Relaxed crystal structures

GeS2 (P42/nmc), relaxed in optB86b-vdW:
{"group": "P4_2/nmc", "origin": 2, "cell": {"a": 3.497, "c": 10.912}, "sites": [["Ge", "2a", 0.75, 0.25, 0.75], ["S", "4d", 0.25, 0.25, 0.1192]]}

GeS2 (P42/nmc), relaxed in optB86b-vdW:
{"group": "P4_2/nmc", "origin": 2, "cell": {"a": 7.113, "c": 10.774}, "sites": [["Ge", "8g", 0.25, 0.5024, 0.8642], ["S", "4d", 0.25, 0.25, 0.4912], ["S", "4c", 0.75, 0.25, 0.4962], ["S", "8f", 0.4865, 0.5135, 0.25]]}

Ge3SiS8 (P21/m), relaxed in optB86b-vdW:
{"group": "P2_1/m", "cell": {"a": 7.027, "b": 7.073, "c": 10.856, "beta": 89.71}, "sites": [["Si", "2e", 0.5089, 0.25, 0.3627], ["Ge", "2e", 1.0051, 0.25, 0.3587], ["Ge", "4f", 0.7518, 0.4967, 0.1368], ["S", "2e", 0.2628, 0.25, 0.4837], ["S", "2e", 0.7492, 0.25, 0.4875], ["S", "2e", 0.745, 0.75, 0.0111], ["S", "2e", 0.753, 0.25, 0.0047], ["S", "4f", 0.4896, 0.5046, 0.2559], ["S", "4f", 0.0203, 0.5157, 0.2467]]}

GeS2 (C2/c), relaxed in optB86b-vdW:
{"group": "C2/c", "cell": {"a": 9.917, "b": 9.918, "c": 12.285, "beta": 101.63}, "sites": [["Ge", "8f", 0.1489, 0.9356, 0.3536], ["Ge", "8f", 0.9024, 0.6892, 0.353], ["S", "8f", 0.0556, 0.8121, 0.4736], ["S", "8f", 0.3044, 0.0628, 0.4682], ["S", "4e", 0, 0.0769, 0.25], ["S", "4e", 0, 0.5476, 0.25], ["S", "8f", 0.2647, 0.8126, 0.2502]]}

Ge4SeS7 (C2/c), relaxed in optB86b-vdW:
{"group": "C2/c", "cell": {"a": 10.213, "b": 9.718, "c": 12.388, "beta": 101.91}, "sites": [["Ge", "8f", 0.1511, 0.9447, 0.3532], ["Ge", "8f", 0.9098, 0.6924, 0.3549], ["S", "8f", 0.064, 0.8153, 0.4728], ["S", "8f", 0.3134, 0.0629, 0.468], ["Se", "4e", 0, 0.1053, 0.25], ["S", "4e", 0, 0.5474, 0.25], ["S", "8f", 0.2539, 0.8218, 0.2422]]}

Ge4SeS7 (Cc), relaxed in optB86b-vdW:
{"group": "Cc", "cell": {"a": 9.992, "b": 9.994, "c": 12.38, "beta": 101.59}, "sites": [["Ge", "4a", 0.151, 0.9367, 0.3526], ["Ge", "4a", 0.9024, 0.6884, 0.3521], ["Ge", "4a", 0.8522, 0.9365, 0.1482], ["Ge", "4a", 0.0983, 0.6902, 0.1479], ["Se", "4a", 0.061, 0.8109, 0.4849], ["S", "4a", 0.9455, 0.8134, 0.0291], ["S", "4a", 0.3049, 0.0628, 0.465], ["S", "4a", 0.6971, 0.0636, 0.0347], ["S", "4a", 0.0004, 0.0766, 0.2514], ["S", "4a", -0.001, 0.549, 0.2482], ["S", "4a", 0.2645, 0.8139, 0.2488], ["S", "4a", 0.7375, 0.8146, 0.2516]]}

Ge3SiS8 (C2), relaxed in optB86b-vdW:
{"group": "C2", "cell": {"a": 9.845, "b": 9.834, "c": 12.278, "beta": 101.94}, "sites": [["Ge", "4c", 0.15, 0.9356, 0.104], ["Ge", "4c", 0.9032, 0.6888, 0.1034], ["S", "4c", 0.0577, 0.8117, 0.2244], ["S", "4c", 0.3067, 0.0626, 0.2198], ["S", "2a", 0, 0.0782, 0], ["S", "2a", 0, 0.5459, 0], ["S", "4c", 0.266, 0.8125, 0.0003], ["Si", "4c", 0.1461, 0.0644, 0.6029], ["Ge", "4c", 0.8996, 0.3099, 0.5993], ["S", "4c", 0.0555, 0.1828, 0.7185], ["S", "4c", 0.2943, 0.9365, 0.712], ["S", "2b", 0, 0.9319, 0.5], ["S", "2b", 0, 0.4548, 0.5], ["S", "4c", 0.2636, 0.1834, 0.509]]}

Ge5S18 (P2), relaxed in optB86b-vdW:
{"group": "P2", "cell": {"a": 7.785, "b": 9.545, "c": 7.835, "beta": 90.34}, "sites": [["Ge", "1a", 0, 0, 0], ["Ge", "2e", 0.4002, -0.0042, 0.8003], ["Ge", "2e", 0.1999, -0.0044, 0.3997], ["S", "1b", 0, 0.1441, 0.5], ["S", "2e", 0.2025, 0.1476, 0.9001], ["S", "2e", 0.3997, 0.1456, 0.299], ["S", "1c", 0.5, 0.8451, 0], ["S", "2e", 0.0987, 0.8482, 0.1976], ["S", "2e", 0.3011, 0.8465, 0.5999], ["S", "2e", 0.2948, 0.4289, 0.5761], ["S", "2e", 0.9216, 0.4311, 0.7944], ["S", "2e", 0.1584, 0.5285, 0.7655], ["S", "2e", 0.7395, 0.5375, 0.6521]]}

Ge5Si3S16 (P1), relaxed in optB86b-vdW:
{"group": "P1", "cell": {"a": 6.912, "b": 6.936, "c": 12.252, "alpha": 81.63, "beta": 98.06, "gamma": 90.04}, "sites": [["Ge", "1a", 0.0856, 0.7856, 0.104], ["Ge", "1a", 0.7833, 0.0817, 0.8953], ["Ge", "1a", 0.592, 0.778, 0.1037], ["Ge", "1a", 0.7905, 0.5879, 0.8961], ["S", "1a", 0.8687, 0.7503, 0.2253], ["S", "1a", 0.7561, 0.8653, 0.7746], ["S", "1a", 0.368, 0.7522, 0.2204], ["S", "1a", 0.7582, 0.3654, 0.7791], ["S", "1a", 0.0675, 0.0862, 0.0068], ["S", "1a", 0.5615, 0.5263, 0.0075], ["S", "1a", 0.0911, 0.5576, 0.9931], ["S", "1a", 0.5317, 0.063, 0.993], ["Si", "1a", 0.2134, 0.9159, 0.6019], ["Si", "1a", 0.918, 0.2062, 0.4], ["Ge", "1a", 0.2129, 0.4058, 0.5985], ["Si", "1a", 0.4098, 0.2059, 0.4006], ["S", "1a", 0.2419, 0.1235, 0.7185], ["S", "1a", 0.1362, 0.234, 0.2869], ["S", "1a", 0.2408, 0.6389, 0.7107], ["S", "1a", 0.6367, 0.2259, 0.2927], ["S", "1a", 0.9312, 0.9267, 0.5024], ["S", "1a", 0.4553, 0.4431, 0.4944], ["S", "1a", 0.446, 0.926, 0.5024], ["S", "1a", 0.9199, 0.444, 0.4934]]}

Ge3SiS8 (P1), relaxed in optB86b-vdW:
{"group": "P1", "cell": {"a": 6.956, "b": 6.955, "c": 12.288, "alpha": 81.56, "beta": 98.38, "gamma": 90.06}, "sites": [["Ge", "1a", 0.0856, 0.7894, 0.1042], ["Ge", "1a", 0.7831, 0.0867, 0.8963], ["Ge", "1a", 0.5921, 0.7844, 0.1037], ["Ge", "1a", 0.7881, 0.5932, 0.8971], ["S", "1a", 0.8695, 0.7557, 0.2246], ["S", "1a", 0.7537, 0.8706, 0.776], ["S", "1a", 0.3691, 0.7572, 0.22], ["S", "1a", 0.7559, 0.3706, 0.7807], ["S", "1a", 0.0706, 0.0868, 0.0045], ["S", "1a", 0.556, 0.5372, 0.0052], ["S", "1a", 0.0859, 0.5576, 0.9961], ["S", "1a", 0.5367, 0.072, 0.9956], ["Si", "1a", 0.2105, 0.9196, 0.6031], ["Si", "1a", 0.9189, 0.212, 0.3974], ["Ge", "1a", 0.2098, 0.4117, 0.5994], ["Ge", "1a", 0.411, 0.2108, 0.4012], ["S", "1a", 0.2378, 0.1285, 0.7186], ["S", "1a", 0.1281, 0.24, 0.282], ["S", "1a", 0.2312, 0.6434, 0.7122], ["S", "1a", 0.6429, 0.2319, 0.2884], ["S", "1a", 0.9319, 0.9335, 0.5004], ["S", "1a", 0.4561, 0.4554, 0.5008], ["S", "1a", 0.4468, 0.9207, 0.5092], ["S", "1a", 0.9206, 0.449, 0.4909]]}

Ge3SiS8 (C2), relaxed in r2SCAN+rVV10:
{"group": "C2", "cell": {"a": 9.812, "b": 9.798, "c": 12.308, "beta": 101.91}, "sites": [["Ge", "4c", 0.1497, 0.9356, 0.1033], ["Ge", "4c", 0.903, 0.6891, 0.1023], ["S", "4c", 0.0569, 0.8118, 0.2217], ["S", "4c", 0.306, 0.0629, 0.2168], ["S", "2a", 0, 0.0766, 0], ["S", "2a", 0, 0.5475, 0], ["S", "4c", 0.2645, 0.8125, 0.0006], ["Si", "4c", 0.146, 0.064, 0.6018], ["Ge", "4c", 0.9, 0.3096, 0.5988], ["S", "4c", 0.0554, 0.1824, 0.7159], ["S", "4c", 0.2941, 0.9363, 0.7092], ["S", "2b", 0, 0.9327, 0.5], ["S", "2b", 0, 0.4529, 0.5], ["S", "4c", 0.2617, 0.1831, 0.5083]]}

Ge3SiS8 (P-4), relaxed in optB86b-vdW:
{"group": "P-4", "cell": {"a": 5.516, "c": 9.095}, "sites": [["Si", "1a", 0, 0, 0], ["Ge", "1d", 0.5, 0.5, 0.5], ["Ge", "2g", 0, 0.5, 0.2452], ["S", "4h", 0.2362, 0.2406, 0.1183], ["S", "4h", 0.7428, 0.7496, 0.6276]]}

Ge3SiS8 (I-4), relaxed in optB86b-vdW:
{"group": "I-4", "cell": {"a": 10.942, "c": 18.849}, "sites": [["Si", "8g", 0.0934, 0.1221, 0.0623], ["Ge", "8g", 0.093, 0.371, 0.185], ["Ge", "8g", 0.9012, 0.1248, 0.5642], ["Ge", "8g", 0.9018, 0.3749, 0.6856], ["S", "8g", 0.2308, 0.0281, 0.0009], ["S", "8g", 0.2403, 0.4665, 0.2477], ["S", "8g", 0.7584, 0.0263, 0.5005], ["S", "8g", 0.7588, 0.4712, 0.7503], ["S", "4e", 0, 0, 0.1339], ["S", "4e", 0, 0, 0.6397], ["S", "4f", 0, 0.5, 0.1095], ["S", "4f", 0, 0.5, 0.6099], ["S", "8g", 0.21, 0.242, 0.1217], ["S", "8g", 0.7786, 0.2499, 0.625]]}

Ge3SiS8 (Cc), relaxed in optB86b-vdW:
{"group": "Cc", "cell": {"a": 9.838, "b": 9.84, "c": 12.28, "beta": 102.04}, "sites": [["Si", "4a", 0.1465, 0.9341, 0.353], ["Ge", "4a", 0.8984, 0.6873, 0.3487], ["Ge", "4a", 0.8502, 0.9369, 0.1456], ["Ge", "4a", 0.0958, 0.6915, 0.1464], ["S", "4a", 0.056, 0.8138, 0.4674], ["S", "4a", 0.2984, 0.0578, 0.463], ["S", "4a", 0.9432, 0.8155, 0.0246], ["S", "4a", 0.6972, 0.0688, 0.031], ["S", "4a", 0.0031, 0.0729, 0.2553], ["S", "4a", -0.0035, 0.5455, 0.2456], ["S", "4a", 0.2602, 0.8164, 0.2556], ["S", "4a", 0.7299, 0.8118, 0.2448]]}
